Relaxed point defects in W3Si4 (I4/mmm)

Each is one defect in a periodic cell, named by the atoms that it adds and removes. Nearby atoms may have rearranged, and its site needn't be the most stable one. Unless it was free, the lattice is the bulk crystal's, which may come from another functional.

Sb in place of one W atom (SbSi36W26), relaxed in r2SCAN:
63
Lattice="9.5489 0 0 -4.7744 -4.7744 9.4954 0 -19.0977 18.9908" pbc="T T T"
W 0 -3.234 5.632
W 3.202 -3.202 5.587
W 6.347 -3.202 5.587
Si 4.774 -4.774 6.838
Si -1.604 -4.774 6.855
Si 1.604 -4.774 6.855
Si 0 -6.355 8.185
Si 3.199 -6.35 8.204
Si 6.35 -6.35 8.204
W 1.587 -7.962 9.471
W 4.774 -7.956 9.504
W 7.962 -7.962 9.471
Si 0 -9.549 10.804
Si 3.189 -9.549 10.795
Si 6.359 -9.549 10.795
Si -3.174 -6.375 10.798
Si 0 -6.359 10.795
Si 3.174 -6.375 10.798
Si 1.6 -11.148 12.157
Si 4.774 -11.139 12.172
Si 7.949 -11.148 12.157
Si 4.774 -7.959 12.172
Si -1.6 -7.949 12.157
Si 1.6 -7.949 12.157
W 0 -12.719 13.384
W 3.163 -12.711 13.358
W 6.386 -12.711 13.358
W -3.17 -9.549 13.384
W 0 -9.549 13.383
W 3.17 -9.549 13.384
Sb 4.774 -14.323 14.983
W 1.54 -14.323 15.127
W 8.008 -14.323 15.127
W -1.573 -11.122 15.082
W 1.573 -11.122 15.082
W 4.774 -11.089 15.127
Si 3.089 -16.008 16.355
Si 6.459 -16.008 16.355
Si 0 -15.927 16.35
Si 0 -12.719 16.35
Si -3.089 -12.638 16.355
Si 3.089 -12.638 16.355
Si 1.576 -17.522 17.7
Si 4.774 -17.518 17.681
Si 7.973 -17.522 17.7
Si -1.58 -14.323 17.681
Si 1.58 -14.323 17.681
Si 4.774 -14.323 17.752
W 0 -19.098 18.993
W 3.182 -19.098 19
W 6.367 -19.098 19
W 0 -15.916 19
W 3.188 -15.91 18.966
W 6.361 -15.91 18.966
Si -1.6 -17.497 20.293
Si 1.6 -17.497 20.293
Si 4.774 -17.513 20.291
Si 0 -19.098 21.595
Si 3.185 -19.098 21.667
Si 6.364 -19.098 21.667
W -1.612 -20.71 22.853
W 1.612 -20.71 22.853
W 4.774 -20.702 22.879

Sb in place of one Si atom (SbSi35W27), relaxed in r2SCAN:
63
Lattice="9.5489 0 0 -4.7744 -4.7744 9.4954 0 -19.0977 18.9908" pbc="T T T"
W 0 -3.19 5.608
W 3.189 -3.189 5.615
W 6.359 -3.189 5.615
Si -1.591 -4.774 6.834
Si 1.591 -4.774 6.834
Si 4.774 -4.774 6.838
Si 0 -6.365 8.187
Si 3.182 -6.367 8.188
Si 6.367 -6.367 8.188
W 1.581 -7.968 9.483
W 4.774 -7.959 9.499
W 7.968 -7.968 9.483
W 4.774 -4.774 9.461
Si 0 -9.549 10.794
Si 3.182 -9.549 10.798
Si 6.367 -9.549 10.798
Si -3.116 -6.433 10.768
Si 0 -6.367 10.798
Si 3.116 -6.433 10.768
Si 1.572 -11.121 12.16
Si 4.774 -11.124 12.172
Si 7.977 -11.121 12.16
Si -1.572 -7.977 12.16
Si 1.572 -7.977 12.16
Si 4.774 -7.974 12.172
W 0 -12.724 13.389
W 3.131 -12.68 13.414
W 6.418 -12.68 13.414
W -3.175 -9.549 13.389
W 0 -9.549 13.395
W 3.175 -9.549 13.389
W 1.585 -14.323 15.104
W 4.774 -14.323 15.119
W 7.964 -14.323 15.104
W -1.585 -11.134 15.11
W 1.585 -11.134 15.11
W 4.774 -11.134 15.104
Si 0 -15.915 16.329
Si 3.182 -15.916 16.323
Si 6.367 -15.916 16.323
Si -3.182 -12.731 16.323
Si 0 -12.732 16.329
Si 3.182 -12.731 16.323
Si 1.593 -17.505 17.683
Si 4.774 -17.507 17.682
Si 7.956 -17.505 17.683
Si -1.59 -14.323 17.682
Si 1.59 -14.323 17.682
Si 4.774 -14.323 17.67
W 3.185 -19.098 18.995
W 6.364 -19.098 18.995
W 0 -15.913 18.995
W 3.193 -15.905 18.979
W 6.356 -15.905 18.979
Si 4.774 -17.505 20.294
Si -1.659 -17.439 20.264
Si 1.659 -17.439 20.264
Sb 0 -19.098 21.644
Si 3.199 -19.098 21.667
Si 6.349 -19.098 21.667
W -1.644 -20.741 22.91
W 1.644 -20.741 22.91
W 4.774 -20.698 22.885

One W vacancy (Si36W26), relaxed in r2SCAN:
62
Lattice="9.5489 0 0 -4.7744 -4.7744 9.4954 0 -19.0977 18.9908" pbc="T T T"
W 3.185 0 0
W 6.364 0 0
W 0 -3.201 5.56
W 3.193 -3.193 5.588
W 6.356 -3.193 5.588
Si -1.596 -4.774 6.839
Si 1.596 -4.774 6.839
Si 4.774 -4.774 6.85
Si 0 -6.367 8.168
Si 3.166 -6.383 8.178
Si 6.383 -6.383 8.178
W 1.585 -7.964 9.476
W 4.774 -7.959 9.496
W 7.964 -7.964 9.476
Si 0 -9.549 10.787
Si 3.185 -9.549 10.792
Si 6.364 -9.549 10.792
Si -3.19 -6.359 10.808
Si 0 -6.364 10.792
Si 3.19 -6.359 10.808
Si 1.605 -11.153 12.155
Si 7.944 -11.153 12.155
Si 4.774 -11.145 12.167
Si 4.774 -7.953 12.167
Si -1.605 -7.944 12.155
Si 1.605 -7.944 12.155
W 0 -12.714 13.388
W 3.17 -12.719 13.423
W 6.378 -12.719 13.423
W -3.166 -9.549 13.388
W 0 -9.549 13.397
W 3.166 -9.549 13.388
W 1.573 -14.323 15.056
W 7.976 -14.323 15.056
W -1.582 -11.131 15.084
W 1.582 -11.131 15.084
W 4.774 -11.122 15.056
Si 3.268 -15.83 16.228
Si 6.281 -15.83 16.228
Si -3.268 -12.817 16.228
Si 3.268 -12.817 16.228
Si 0 -15.92 16.334
Si 0 -12.727 16.334
Si 1.609 -17.489 17.673
Si 4.774 -17.505 17.663
Si 7.94 -17.489 17.673
Si -1.593 -14.323 17.663
Si 1.593 -14.323 17.663
Si 4.774 -14.323 17.661
W 0 -19.098 18.998
W 0 -15.913 18.991
W 3.19 -15.908 18.972
W 6.359 -15.908 18.972
Si -1.584 -17.514 20.303
Si 1.584 -17.514 20.303
Si 4.774 -17.508 20.288
Si 0 -19.098 21.705
Si 3.179 -19.098 21.662
Si 6.37 -19.098 21.662
W -1.604 -20.702 22.918
W 1.604 -20.702 22.918
W 4.774 -20.707 22.883

One Si vacancy (Si35W27), relaxed in r2SCAN:
62
Lattice="9.5489 0 0 -4.7744 -4.7744 9.4954 0 -19.0977 18.9908" pbc="T T T"
W 0 0 0
W 0 -3.18 5.584
W 3.175 -3.175 5.588
W 6.374 -3.175 5.588
Si -1.578 -4.774 6.839
Si 1.578 -4.774 6.839
Si 4.774 -4.774 6.82
Si 0 -6.43 8.193
Si 3.178 -6.371 8.174
Si 6.371 -6.371 8.174
W 4.774 -7.962 9.491
W -1.629 -7.92 9.523
W 1.629 -7.92 9.523
W -1.587 -4.774 9.491
W 1.587 -4.774 9.491
Si 0 -9.549 10.681
Si 3.179 -9.549 10.804
Si 6.37 -9.549 10.804
Si -3.171 -6.378 10.795
Si 0 -6.37 10.804
Si 3.171 -6.378 10.795
Si 1.579 -11.128 12.139
Si 7.97 -11.128 12.139
Si -1.579 -7.97 12.139
Si 1.579 -7.97 12.139
Si 4.774 -11.138 12.152
Si 4.774 -7.96 12.152
W 0 -12.732 13.41
W 3.176 -12.725 13.401
W 6.372 -12.725 13.401
W -3.184 -9.549 13.41
W 0 -9.549 13.393
W 3.184 -9.549 13.41
W 4.774 -14.323 14.936
W 1.594 -14.323 15.08
W 7.955 -14.323 15.08
W -1.6 -11.149 15.083
W 1.6 -11.149 15.083
W 4.774 -11.143 15.08
Si 0 -15.902 16.334
Si 0 -12.745 16.334
Si 3.266 -15.831 16.367
Si 6.282 -15.831 16.367
Si -3.266 -12.815 16.367
Si 3.266 -12.815 16.367
Si 1.596 -17.502 17.669
Si 7.953 -17.502 17.669
Si 4.774 -17.442 17.689
Si -1.655 -14.323 17.689
Si 1.655 -14.323 17.689
W -3.146 -15.952 19.019
W 3.146 -15.952 19.019
W 0 -15.91 18.987
Si -1.604 -17.494 20.29
Si 1.604 -17.494 20.29
Si 4.774 -17.502 20.3
Si 0 -19.098 21.634
Si 3.186 -19.098 21.647
Si 6.363 -19.098 21.647
W -1.598 -20.696 22.896
W 1.598 -20.696 22.896
W 4.774 -20.689 22.906
